Relaxed structures from a DFT study of an O vacancy holding one H in amorphous InGaZnO4 (cooled at 270 K/ps)

They can include metastable forms and reference structures, such as a clean host or a free molecule. Learned potentials proposed many of the starting structures, and made any amorphous part.

A periodic cell (24 Ga, 1 H, 24 In, 95 O and 24 Zn atoms, charge +1), relaxed in r2SCAN:
168
Lattice="13.0541 0 0 0 13.0541 0 0 0 13.0541" pbc="T T T"
O 11.232 4.106 0.197
O 9.759 1.912 0.316
O 9.966 11.741 0.386
In 4.675 6.925 0.461
O 4.166 11.855 0.5
O 9.681 8.186 0.739
O 7.19 10.243 0.717
Zn 3.828 3.514 0.873
Zn 6.735 4.592 0.995
O 0.148 12.077 1.03
In 2.26 12.635 0.998
O 0.173 2.384 1.102
O 4.707 9.167 1.201
O 2.101 10.101 1.16
Ga 11.347 2.497 1.26
In 9.153 10.104 1.331
Zn 9.507 0.254 1.369
O 8.758 4.929 1.361
O 3.3 1.625 1.464
Ga 0.299 10.097 1.534
Zn 6.743 1.606 1.651
Zn 12.223 6.931 1.746
O 6.162 6.271 1.773
O 5.715 3.225 1.972
O 0.428 5.275 1.969
Zn 9.334 6.744 1.955
In 5.579 10.97 1.975
O 3.079 7.22 2.248
Ga 3.17 9.043 2.279
O 11.188 0.641 2.5
O 12.85 8.563 2.462
O 5.734 0.028 2.58
In 1.719 2.477 2.648
O 2.922 4.331 2.567
O 8.303 1.056 2.684
Ga 1.971 5.908 2.838
Ga 12.745 12.761 2.822
O 1.597 0.197 2.949
O 11.008 3.209 2.963
Zn 4.266 1.044 3.103
Zn 9.322 4.322 3.065
O 10.961 6.172 3.065
O 10.002 10.016 3.187
O 0.106 10.993 3.339
Zn 4.662 3.874 3.5
Ga 6.617 6.439 3.509
O 3.485 10.366 3.511
O 8.427 6.309 3.693
O 6.836 10.817 3.676
In 12.409 4.656 3.78
Zn 1.942 11.584 4.041
In 9.969 1.558 4.118
In 11.911 9.357 4.155
In 7.094 12.974 4.24
O 3.598 2.35 4.282
O 0.961 6.118 4.401
O 5.949 7.924 4.37
O 0.732 3.016 4.479
O 5.549 5.235 4.479
H 12.784 0.11 4.576
O 9.089 3.435 4.734
Ga 9.333 10.773 4.715
O 9.098 12.611 4.749
Ga 6.53 9.553 5.009
In 9.983 6.408 5.141
Zn 3.221 9.745 5.382
Zn 12.945 1.484 5.469
O 7.064 1.86 5.543
In 4.511 6.748 5.513
O 2.875 7.91 5.455
O 10.874 8.196 5.547
O 5.362 12.812 5.54
O 11.446 4.963 5.604
O 0.455 9.172 5.607
Ga 1.112 7.456 5.698
O 10.978 10.845 5.66
O 8.195 9.79 5.787
O 2.567 11.551 5.877
O 11.091 1.506 6.004
In 2.507 2.979 5.956
Ga 8.075 3.276 6.219
O 5.093 9.756 6.172
O 3.442 4.956 6.287
Zn 10.569 12.542 6.489
Ga 5.71 1.224 6.559
Zn 5.158 4.237 6.685
Zn 4.498 11.61 6.749
O 1.31 1.341 6.894
O 8.94 6.87 6.902
Zn 9.497 8.74 6.881
Zn 12.397 10.191 6.873
O 6.944 4.476 6.976
Zn 1.278 12.423 7.043
O 4.374 2.421 7.12
In 12.591 4.822 7.235
O 0.866 6.587 7.333
O 5.311 6.88 7.415
O 9.214 0.418 7.473
O 1.379 3.848 7.607
O 12.338 12.184 7.581
Ga 10.447 1.849 7.802
O 9.171 3.224 7.813
In 7.273 6.413 7.942
Zn 2.514 5.511 7.951
In 5.018 8.849 8.178
O 6.128 0.713 8.286
O 12.055 2.974 8.378
O 4.722 10.926 8.536
Ga 1.048 2.256 8.599
O 12.661 9.257 8.565
O 9.713 9.726 8.62
O 1.871 11.639 8.665
Zn 7.931 0.129 8.78
O 7.004 8.503 8.817
O 3.143 8.407 8.942
O 11.89 5.69 9.026
Zn 12.968 7.277 8.974
In 4.584 1.717 9.216
Ga 12.151 12.824 9.326
In 1.659 9.745 9.435
O 10.728 0.938 9.482
Ga 8.534 3.686 9.498
Ga 8.099 9.779 9.533
O 7.542 5.206 9.634
Ga 11.228 9.753 9.646
O 2.655 2.328 9.697
O 7.421 11.516 9.702
O 0.561 0.836 9.781
O 2.996 5.545 9.768
Ga 11.723 4.11 9.918
Ga 5.58 11.503 10.02
O 8.069 2.002 10.337
O 11.765 11.352 10.409
In 2.353 12.671 10.365
Zn 2.881 7.265 10.54
O 0.888 7.994 10.54
O 5.254 3.028 10.639
O 4.534 12.987 10.565
O 10.064 3.721 10.662
O 11.136 8.437 10.955
O 13.043 3.678 11.066
In 3.453 4.084 11.097
O 2.174 10.75 11.218
In 10.139 1.641 11.345
O 8.417 9.2 11.314
Zn 7.28 5.999 11.385
O 5.441 10.206 11.367
Ga 6.768 2.579 11.59
O 9.242 6.181 11.808
Ga 12.767 8.248 11.939
O 11.949 0.772 12.04
In 0.702 1.916 12.014
Ga 9.654 7.921 11.951
O 2.226 0.534 12.205
O 6.336 7.441 12.203
O 7.599 4.087 12.284
O 3.3 7.863 12.262
Ga 6.761 9.226 12.258
Zn 4.758 0.316 12.527
In 3.573 9.928 12.483
In 11.835 11.785 12.497
O 2.081 3.635 12.627
Ga 9.515 4.571 12.711
O 6.339 1.303 12.818
O 4.589 4.9 12.778
O 12.605 6.728 12.898
O 12.508 9.783 12.929
In 0.214 4.724 12.961

A periodic cell (24 Ga, 1 H, 24 In, 95 O and 24 Zn atoms, charge +1), relaxed in HSE06:
168
Lattice="13.0541 0 0 0 13.0541 0 0 0 13.0541" pbc="T T T"
O 11.226 4.147 0.2
O 9.799 1.917 0.314
In 4.683 6.924 0.448
O 9.982 11.738 0.398
O 4.15 11.867 0.518
O 9.662 8.2 0.742
O 7.194 10.252 0.732
Zn 3.807 3.531 0.878
Zn 6.744 4.6 1.021
O 0.15 12.079 1.026
In 2.253 12.679 0.983
O 0.154 2.382 1.096
O 2.094 10.074 1.144
O 4.706 9.184 1.204
Ga 11.343 2.55 1.26
In 9.156 10.115 1.333
Zn 9.543 0.269 1.377
O 8.761 4.934 1.372
O 3.259 1.646 1.474
Ga 0.299 10.103 1.521
Zn 6.74 1.601 1.667
Zn 12.231 6.929 1.747
O 6.159 6.287 1.774
O 5.709 3.224 1.964
O 0.422 5.268 1.96
Zn 9.321 6.753 1.965
In 5.575 10.969 1.979
O 3.067 7.213 2.223
Ga 3.162 9.032 2.261
O 12.804 8.584 2.443
O 5.718 0.029 2.595
O 11.19 0.628 2.551
In 1.689 2.486 2.638
O 2.905 4.318 2.571
O 8.304 1.043 2.688
Ga 1.969 5.901 2.82
Ga 12.749 12.753 2.82
O 1.597 0.192 2.939
O 11.022 3.213 2.972
Zn 4.238 1.054 3.091
Zn 9.351 4.34 3.081
O 10.953 6.162 3.064
O 9.98 10.033 3.188
O 0.099 10.988 3.328
Zn 4.659 3.87 3.499
Ga 6.612 6.446 3.512
O 3.449 10.338 3.507
O 8.422 6.307 3.706
O 6.795 10.819 3.682
In 12.411 4.666 3.783
Zn 1.931 11.572 4.041
In 9.957 1.545 4.122
In 11.897 9.367 4.142
In 7.082 12.967 4.242
O 3.624 2.355 4.31
O 0.961 6.119 4.377
O 5.954 7.917 4.391
O 0.738 3.021 4.466
O 5.532 5.249 4.461
H 12.833 0.076 4.603
O 9.091 3.409 4.731
Ga 9.334 10.781 4.726
O 9.072 12.608 4.752
Ga 6.521 9.553 5.009
In 9.983 6.426 5.142
Zn 3.227 9.715 5.366
Zn 12.953 1.489 5.458
In 4.519 6.731 5.529
O 2.881 7.879 5.47
O 10.83 8.225 5.514
O 7.06 1.856 5.56
O 11.462 5.002 5.601
O 0.43 9.137 5.59
O 5.385 12.802 5.568
Ga 1.116 7.438 5.687
O 10.984 10.849 5.651
O 8.181 9.805 5.784
O 2.558 11.523 5.88
O 11.095 1.503 5.998
In 2.519 2.975 5.956
Ga 8.073 3.273 6.214
O 5.085 9.74 6.172
O 3.454 4.938 6.307
Zn 10.617 12.551 6.48
Ga 5.716 1.214 6.576
Zn 5.163 4.21 6.716
Zn 4.478 11.589 6.737
O 1.332 1.343 6.881
O 6.951 4.492 6.945
O 8.94 6.867 6.9
Zn 9.47 8.742 6.877
Zn 12.397 10.174 6.865
O 4.386 2.406 7.146
Zn 1.292 12.424 7.06
In 12.584 4.818 7.238
O 0.863 6.573 7.322
O 5.327 6.88 7.413
O 9.246 0.393 7.475
O 1.367 3.835 7.592
O 12.353 12.176 7.594
Ga 10.442 1.85 7.798
O 9.151 3.205 7.815
In 7.28 6.405 7.933
Zn 2.5 5.491 7.958
In 5.026 8.838 8.17
O 6.136 0.712 8.303
O 12.038 2.991 8.363
O 4.743 10.905 8.528
Ga 1.077 2.243 8.583
O 12.668 9.269 8.572
O 9.713 9.709 8.633
Zn 7.929 0.05 8.717
O 1.9 11.644 8.681
O 7.001 8.489 8.822
O 3.157 8.422 8.949
O 11.906 5.692 9.023
Zn 12.977 7.286 8.962
In 4.604 1.711 9.239
Ga 12.144 12.836 9.33
In 1.68 9.755 9.44
O 10.732 0.959 9.48
Ga 8.541 3.689 9.503
Ga 8.099 9.756 9.538
O 7.545 5.206 9.621
Ga 11.232 9.76 9.648
O 2.675 2.316 9.683
O 7.414 11.486 9.692
O 0.563 0.842 9.755
O 2.992 5.534 9.777
Ga 11.722 4.112 9.904
Ga 5.575 11.482 10.013
O 8.082 2.038 10.373
O 11.75 11.362 10.408
In 2.347 12.678 10.379
Zn 2.885 7.268 10.534
O 0.892 8.011 10.533
O 4.535 12.971 10.566
O 5.245 3.013 10.671
O 10.071 3.735 10.657
O 11.136 8.45 10.963
O 13.014 3.678 11.078
In 3.445 4.08 11.101
O 2.204 10.753 11.21
In 10.139 1.661 11.337
O 8.408 9.202 11.321
Zn 7.286 6.011 11.372
O 5.446 10.237 11.403
Ga 6.778 2.595 11.608
O 9.24 6.2 11.81
Ga 12.772 8.26 11.931
O 11.938 0.759 11.999
In 0.664 1.926 12.015
Ga 9.654 7.937 11.957
O 2.147 0.532 12.195
O 6.341 7.453 12.208
O 7.593 4.11 12.298
O 3.333 7.872 12.251
Ga 6.759 9.235 12.275
Zn 4.876 0.226 12.508
In 3.568 9.928 12.492
In 11.834 11.79 12.494
O 2.056 3.648 12.608
Ga 9.507 4.6 12.718
O 6.387 1.292 12.82
O 4.555 4.912 12.773
In 0.209 4.744 12.944
O 12.636 6.744 12.895
O 12.523 9.799 12.91

A periodic cell (24 Ga, 24 In, 96 O and 24 Zn atoms), relaxed in r2SCAN:
168
Lattice="13.0541 0 0 0 13.0541 0 0 0 13.0541" pbc="T T T"
O 9.726 2.017 0.244
O 11.204 4.266 0.178
O 4.315 11.835 0.253
O 9.969 11.789 0.383
In 4.737 6.952 0.505
O 9.619 8.216 0.728
O 7.157 10.313 0.659
O 0.059 2.48 1.002
Zn 3.757 3.463 1.036
Zn 6.695 4.643 0.989
O 0.31 12.191 1.02
In 2.488 12.72 0.984
O 2.111 9.949 1.054
Ga 11.254 2.662 1.197
Zn 9.448 0.341 1.304
O 4.679 9.215 1.318
In 9.109 10.154 1.316
O 8.758 4.918 1.358
Ga 0.365 10.145 1.535
Zn 6.673 1.677 1.687
O 6.321 6.396 1.739
O 3.076 1.631 1.754
Zn 12.276 6.966 1.75
Zn 9.324 6.737 1.943
In 5.49 11.104 1.936
O 5.671 3.289 1.961
O 0.469 5.237 1.993
O 3.162 7.037 2.137
Ga 3.08 8.887 2.244
O 12.827 8.629 2.431
O 5.76 0.133 2.505
O 11.072 0.614 2.49
O 8.309 1.178 2.648
In 1.431 2.535 2.666
Ga 12.64 12.788 2.667
O 2.899 4.184 2.783
O 3.225 12.075 2.817
Ga 2.034 5.825 2.87
O 11.02 3.263 2.953
Zn 9.245 4.289 3.08
O 10.982 6.27 3.051
O 9.963 10.013 3.161
O 0.016 11.083 3.305
Zn 4.046 0.655 3.436
Ga 6.612 6.441 3.514
Zn 4.729 3.703 3.616
O 6.738 10.846 3.638
O 0.712 0.763 3.682
O 8.425 6.238 3.712
In 12.389 4.779 3.806
O 2.641 9.479 3.841
Zn 1.92 11.33 4.006
In 9.95 1.557 4.088
In 11.914 9.376 4.134
In 7.06 13.029 4.17
O 5.444 5.293 4.394
O 1.022 6.268 4.377
O 5.962 7.918 4.401
O 0.778 3.302 4.612
O 4 2.204 4.684
Ga 9.321 10.798 4.68
O 9.043 12.616 4.664
O 9.095 3.405 4.756
Ga 6.503 9.585 4.97
In 9.964 6.442 5.142
Zn 13.028 1.587 5.332
O 5.195 12.852 5.32
O 6.934 1.9 5.423
In 4.446 6.788 5.459
O 10.828 8.247 5.495
O 11.439 5.038 5.622
O 10.981 10.868 5.609
O 0.406 9.172 5.657
Zn 3.063 9.669 5.677
Ga 1.128 7.485 5.772
O 8.17 9.838 5.762
O 11.199 1.439 5.887
O 2.553 11.528 5.897
In 2.517 3.099 5.972
O 5.082 9.778 6.139
Ga 5.33 1.438 6.179
Ga 7.966 3.249 6.168
O 2.892 7.854 6.177
O 3.366 5.035 6.313
Zn 10.644 12.566 6.423
Zn 4.548 11.667 6.684
O 1.346 1.333 6.796
Zn 9.499 8.794 6.842
Zn 5.1 4.459 6.912
O 6.933 4.561 6.865
O 8.988 6.917 6.926
Zn 12.373 10.206 6.895
Zn 1.295 12.421 7.023
O 9.215 0.45 7.279
O 4.365 2.645 7.262
In 12.554 4.789 7.277
O 0.771 6.545 7.367
O 5.305 6.793 7.391
O 12.321 12.193 7.552
Ga 10.408 1.868 7.739
O 1.364 3.803 7.747
O 9.056 3.178 7.756
O 5.971 0.596 7.873
In 7.297 6.446 7.896
Zn 2.45 5.573 7.993
In 4.946 8.791 8.105
O 11.85 3.035 8.319
Zn 7.747 13.006 8.27
Ga 1.206 2.116 8.543
O 4.585 10.883 8.464
O 12.656 9.267 8.585
O 9.729 9.724 8.6
O 1.7 11.728 8.739
O 6.963 8.493 8.75
Zn 12.936 7.296 9.017
O 3.143 8.416 9.037
In 4.788 1.683 9.149
O 11.879 5.7 9.085
Ga 12.123 12.843 9.3
O 10.63 0.893 9.405
Ga 8.515 3.709 9.448
O 7.373 11.472 9.448
Ga 8.086 9.749 9.453
In 1.687 9.81 9.459
O 2.768 1.815 9.554
O 7.517 5.226 9.587
Ga 11.228 9.779 9.658
O 0.427 0.951 9.782
O 3.001 5.513 9.815
Ga 11.694 4.094 9.921
Ga 5.558 11.402 9.891
O 8 2.084 10.307
In 2.455 12.795 10.339
O 11.749 11.382 10.407
O 4.723 12.967 10.485
O 5.228 3.035 10.642
Zn 2.853 7.261 10.579
O 0.895 8.05 10.566
O 10.022 3.732 10.655
O 11.152 8.481 10.99
O 13.024 3.688 11.079
In 3.565 4.188 11.244
O 8.423 9.229 11.248
O 2.301 10.833 11.177
In 10.041 1.618 11.261
Zn 7.292 6.059 11.325
O 5.474 10.149 11.264
Ga 6.777 2.669 11.591
O 9.243 6.227 11.759
Ga 9.647 7.963 11.946
O 11.85 0.779 12.012
In 0.616 1.892 11.98
Ga 12.786 8.312 11.97
O 2.155 0.571 12.205
O 6.354 7.47 12.185
Ga 6.786 9.253 12.222
O 7.559 4.193 12.264
O 3.375 7.847 12.273
Zn 5.207 0.114 12.362
In 3.609 9.914 12.463
In 11.859 11.829 12.506
O 2.115 3.656 12.648
Ga 9.475 4.614 12.67
O 6.504 1.349 12.807
O 4.635 4.883 12.928
O 12.706 6.782 12.926
O 12.519 9.866 12.944
In 0.229 4.743 12.951

A periodic cell (24 Ga, 1 H, 24 In, 95 O and 24 Zn atoms, charge +1), relaxed in r2SCAN:
168
Lattice="13.0541 0 0 0 13.0541 0 0 0 13.0541" pbc="T T T"
O 11.269 4.129 0.182
O 9.723 1.941 0.275
O 9.949 11.736 0.366
In 4.701 6.898 0.456
O 4.178 11.831 0.479
O 9.702 8.191 0.745
O 7.176 10.25 0.747
Zn 4.083 3.505 1.048
In 2.341 12.779 0.993
O 0.046 2.134 1.086
Zn 6.875 4.622 1.061
O 0.206 12.146 1.07
Ga 11.273 2.518 1.239
O 4.729 9.128 1.187
O 2.134 10.019 1.171
Zn 9.432 0.261 1.326
In 9.142 10.11 1.346
O 8.861 4.886 1.355
O 3.257 1.798 1.564
Ga 0.358 10.144 1.567
Zn 6.615 1.533 1.735
O 6.258 6.318 1.743
Zn 12.266 7.006 1.763
Zn 9.41 6.699 1.928
O 5.857 3.277 2.041
O 0.606 4.976 1.969
In 5.52 10.946 2.044
O 3.118 7.147 2.223
In 1.583 2.84 2.316
Ga 3.198 8.967 2.279
O 11.067 0.555 2.511
O 12.919 8.599 2.491
O 5.577 0.027 2.624
O 8.237 1.004 2.673
O 3.099 4.303 2.817
Ga 12.689 12.778 2.785
Ga 2.061 5.844 2.902
O 10.989 3.193 2.965
O 11.059 6.22 3.028
O 2.102 13.048 3.035
Zn 9.245 4.238 3.103
O 9.996 9.99 3.195
Zn 3.909 0.821 3.303
O 0.091 11.032 3.352
Ga 6.668 6.445 3.497
O 3.581 10.244 3.53
Zn 4.87 3.706 3.684
O 8.488 6.23 3.669
O 6.837 10.805 3.699
In 12.4 4.663 3.754
In 9.91 1.477 4.111
Zn 1.978 11.437 4.066
In 11.916 9.364 4.158
H 13.021 0.396 4.263
In 7 12.962 4.251
O 0.839 3.048 4.399
O 0.936 6.149 4.354
O 6.01 7.912 4.391
O 5.623 5.256 4.465
O 4.066 2.208 4.694
Ga 9.326 10.779 4.709
O 9.022 12.589 4.748
O 9.022 3.329 4.751
Ga 6.563 9.542 5.034
In 10.003 6.404 5.134
Zn 12.964 1.597 5.442
O 2.902 7.878 5.447
Zn 3.316 9.708 5.427
O 5.184 12.759 5.443
O 6.905 1.824 5.504
In 4.539 6.707 5.48
O 10.901 8.179 5.547
O 11.437 4.935 5.571
O 0.464 9.161 5.6
O 10.996 10.837 5.635
Ga 1.13 7.451 5.69
O 8.225 9.785 5.811
In 2.509 3.062 5.887
O 2.557 11.443 5.928
O 11.126 1.446 5.952
Ga 5.291 1.365 6.239
Ga 7.931 3.2 6.202
O 5.159 9.73 6.232
O 3.385 5.003 6.305
Zn 10.623 12.523 6.479
O 1.354 1.325 6.821
Zn 4.564 11.617 6.83
O 8.958 6.86 6.886
Zn 9.537 8.728 6.878
Zn 12.432 10.189 6.872
Zn 5.059 4.356 6.993
O 6.886 4.47 6.974
Zn 1.302 12.401 7.03
In 12.543 4.822 7.245
O 4.279 2.555 7.296
O 0.84 6.566 7.317
O 9.201 0.382 7.37
O 5.291 6.773 7.427
O 1.337 3.805 7.635
O 12.348 12.175 7.568
Ga 10.386 1.85 7.751
O 9.026 3.14 7.79
In 7.298 6.39 7.92
O 5.91 0.543 7.98
Zn 2.449 5.503 7.999
In 4.99 8.752 8.185
O 11.844 3.052 8.284
Zn 7.707 12.978 8.327
Ga 1.216 2.177 8.562
O 12.685 9.265 8.571
O 9.727 9.672 8.635
O 4.578 10.807 8.581
O 1.81 11.7 8.717
O 6.988 8.431 8.812
O 3.098 8.304 8.917
O 11.869 5.726 9.035
Zn 12.967 7.296 8.976
In 4.72 1.664 9.221
Ga 12.129 12.839 9.313
O 10.679 0.927 9.418
In 1.73 9.768 9.428
Ga 8.47 3.657 9.482
Ga 8.092 9.714 9.508
O 7.352 11.431 9.509
O 7.525 5.203 9.627
O 0.5 0.906 9.747
O 2.727 2.12 9.728
Ga 11.251 9.763 9.652
O 2.935 5.439 9.828
Ga 11.641 4.103 9.859
Ga 5.548 11.402 9.984
O 7.991 2.036 10.37
O 11.77 11.363 10.409
In 2.389 12.743 10.378
Zn 2.848 7.197 10.553
O 0.897 8.016 10.553
O 4.619 12.939 10.565
O 5.229 3.004 10.687
O 10.005 3.717 10.672
O 12.987 3.696 10.989
O 11.164 8.47 10.997
In 3.394 3.982 11.191
O 2.252 10.774 11.195
In 10.023 1.586 11.277
O 8.408 9.199 11.309
Zn 7.308 6.018 11.367
O 5.461 10.196 11.396
Ga 6.751 2.616 11.655
O 9.272 6.193 11.804
O 11.844 0.739 11.955
In 0.559 1.91 11.957
Ga 9.663 7.94 11.957
Ga 12.804 8.314 11.958
O 2.092 0.559 12.2
O 6.345 7.432 12.192
O 3.328 7.829 12.244
O 7.581 4.137 12.305
Ga 6.765 9.216 12.298
Zn 5.038 0.086 12.482
In 3.567 9.899 12.501
In 11.84 11.8 12.519
O 1.929 3.601 12.666
Ga 9.538 4.546 12.651
In 0.187 4.803 12.839
O 4.504 4.862 12.828
O 6.397 1.294 12.86
O 12.716 6.802 12.97
O 12.546 9.835 12.967

A periodic cell (24 Ga, 1 H, 24 In, 95 O and 24 Zn atoms, charge +1), relaxed in HSE06:
168
Lattice="13.0541 0 0 0 13.0541 0 0 0 13.0541" pbc="T T T"
O 11.237 4.216 0.179
O 9.753 1.96 0.272
O 9.965 11.733 0.384
In 4.742 6.956 0.49
O 4.17 11.841 0.496
O 9.689 8.197 0.75
O 7.186 10.261 0.762
O 0.03 2.23 1.019
In 2.335 12.819 0.977
Zn 4.083 3.521 1.111
Zn 6.851 4.657 1.077
O 2.122 9.979 1.147
O 0.194 12.149 1.084
Ga 11.268 2.615 1.206
O 4.729 9.149 1.196
Zn 9.471 0.284 1.332
In 9.15 10.116 1.347
O 8.842 4.897 1.362
O 3.204 1.822 1.56
Ga 0.357 10.144 1.554
Zn 12.263 6.996 1.748
Zn 6.628 1.549 1.754
O 6.287 6.368 1.775
O 0.609 4.977 1.957
Zn 9.391 6.707 1.95
In 5.517 10.957 2.042
O 5.859 3.29 2.063
O 3.116 7.146 2.205
In 1.55 2.862 2.312
Ga 3.186 8.961 2.264
O 12.865 8.614 2.464
O 5.585 0.032 2.628
O 11.046 0.515 2.575
O 8.243 1.006 2.675
O 3.087 4.301 2.817
Ga 12.643 12.727 2.794
Ga 2.065 5.844 2.885
O 11.009 3.2 2.955
O 11.055 6.211 3.021
O 2.181 12.998 3.013
Zn 9.274 4.247 3.107
O 9.974 9.996 3.197
Zn 3.913 0.828 3.303
O 0.091 11.01 3.356
Ga 6.676 6.451 3.534
O 3.552 10.2 3.537
Zn 4.869 3.703 3.708
O 8.493 6.215 3.704
O 6.784 10.804 3.708
In 12.4 4.681 3.752
In 9.886 1.459 4.117
In 11.9 9.352 4.145
Zn 1.99 11.422 4.055
H 0.075 0.422 4.175
In 6.988 12.956 4.248
O 0.936 6.147 4.326
O 0.841 3.064 4.383
O 6.025 7.897 4.449
O 5.594 5.273 4.462
O 4.058 2.209 4.698
Ga 9.325 10.78 4.718
O 8.987 12.577 4.74
O 9.045 3.317 4.754
Ga 6.546 9.548 5.044
In 10.003 6.405 5.158
Zn 12.954 1.598 5.385
Zn 3.3 9.657 5.418
O 6.899 1.847 5.472
In 4.544 6.696 5.521
O 2.896 7.829 5.464
O 10.842 8.204 5.518
O 5.207 12.765 5.477
O 11.472 4.979 5.575
O 0.425 9.098 5.597
O 11.005 10.841 5.613
Ga 1.126 7.409 5.693
O 8.206 9.803 5.813
O 11.131 1.437 5.929
In 2.518 3.04 5.879
O 2.546 11.395 5.933
Ga 7.925 3.211 6.182
O 5.136 9.716 6.236
Ga 5.336 1.355 6.275
O 3.388 4.97 6.327
Zn 10.668 12.525 6.47
O 1.354 1.279 6.736
Zn 4.517 11.589 6.802
O 6.895 4.514 6.911
O 8.961 6.85 6.908
Zn 9.495 8.726 6.878
Zn 12.401 10.142 6.867
Zn 5.076 4.322 6.987
Zn 1.288 12.358 7.033
O 9.227 0.359 7.346
O 4.314 2.546 7.305
In 12.54 4.79 7.264
O 0.847 6.515 7.318
O 5.293 6.792 7.449
O 12.338 12.153 7.585
Ga 10.35 1.846 7.743
O 1.327 3.724 7.651
O 8.955 3.099 7.796
In 7.29 6.392 7.915
O 5.995 0.598 7.996
Zn 2.437 5.435 8.013
In 5.001 8.772 8.192
O 11.736 3.09 8.266
Zn 7.755 12.947 8.333
Ga 1.266 2.046 8.486
O 12.679 9.255 8.578
O 9.732 9.654 8.643
O 4.621 10.827 8.579
O 1.782 11.7 8.737
O 6.989 8.433 8.821
O 3.111 8.355 8.922
O 11.896 5.716 9.044
Zn 12.979 7.294 8.971
In 4.79 1.654 9.238
Ga 12.085 12.844 9.319
O 10.623 0.924 9.422
In 1.729 9.788 9.445
Ga 8.447 3.653 9.486
Ga 8.104 9.704 9.516
O 7.381 11.419 9.52
O 2.767 1.758 9.559
O 7.491 5.195 9.611
O 0.413 0.953 9.721
Ga 11.252 9.757 9.66
O 2.965 5.45 9.839
Ga 11.611 4.102 9.858
Ga 5.58 11.4 9.992
O 7.962 2.06 10.403
O 11.743 11.363 10.411
In 2.445 12.762 10.352
Zn 2.861 7.241 10.534
O 0.908 8.037 10.551
O 4.695 12.936 10.588
O 5.178 3.013 10.726
O 9.975 3.727 10.671
O 12.92 3.685 11.021
O 11.169 8.47 11.009
O 2.321 10.794 11.175
In 10.017 1.606 11.277
In 3.49 4.148 11.298
Zn 7.305 6.039 11.347
O 8.418 9.209 11.316
O 5.483 10.213 11.416
Ga 6.732 2.641 11.68
O 9.258 6.216 11.784
O 11.822 0.726 11.937
In 0.53 1.902 11.906
Ga 9.665 7.953 11.965
Ga 12.812 8.314 11.958
O 2.021 0.534 12.178
O 6.369 7.453 12.212
O 3.385 7.837 12.233
O 7.557 4.167 12.311
Ga 6.783 9.235 12.308
Zn 5.091 0.053 12.494
In 3.58 9.907 12.502
In 11.836 11.803 12.515
O 1.951 3.646 12.591
Ga 9.504 4.587 12.65
In 0.185 4.795 12.83
O 6.394 1.321 12.881
O 4.57 4.907 12.921
O 12.568 9.852 12.942
O 12.758 6.802 12.963
